Relaxed surfaces of KFeS2 (P21/c)

Miller indices refer to the conventional cell with roughly a = 6.9 Å, b = 9.7 Å, c = 6.6 Å, beta = 113.9°. A slab's termination, or an adsorbate's site, needn't be the most stable one. Unless it was free, the lattice is the bulk crystal's, which may come from another functional.

A (100) slab (8 Fe, 8 K and 16 S atoms), relaxed in r2SCAN:
32
Lattice="6.6226 0 0 0 9.7085 0 0 0 25.9859" pbc="T T F"
K 3.855 5.747 8
K 0.543 8.816 8
S 0.625 5.585 8.191
S 3.937 8.978 8.191
S 1.486 1.899 8.802
S 4.798 2.955 8.802
Fe 3.528 1.216 9.27
Fe 0.216 3.639 9.27
Fe 0.822 6.129 10.372
Fe 4.134 8.434 10.372
S 2.896 6.685 10.962
S 6.207 7.878 10.962
S 3.681 0.635 11.444
S 0.37 4.219 11.444
K 0.483 1.075 11.916
K 3.795 3.78 11.915
K 1.058 5.929 14.07
K 4.369 8.634 14.071
S 4.482 5.49 14.542
S 1.171 9.073 14.542
S 5.268 1.831 15.024
S 1.956 3.024 15.024
Fe 0.719 1.274 15.614
Fe 4.03 3.58 15.614
Fe 4.636 6.07 16.716
Fe 1.324 8.493 16.716
S 0.055 6.753 17.184
S 3.366 7.81 17.184
S 0.916 0.73 17.795
S 4.227 4.124 17.795
K 4.309 0.892 17.986
K 0.997 3.962 17.986
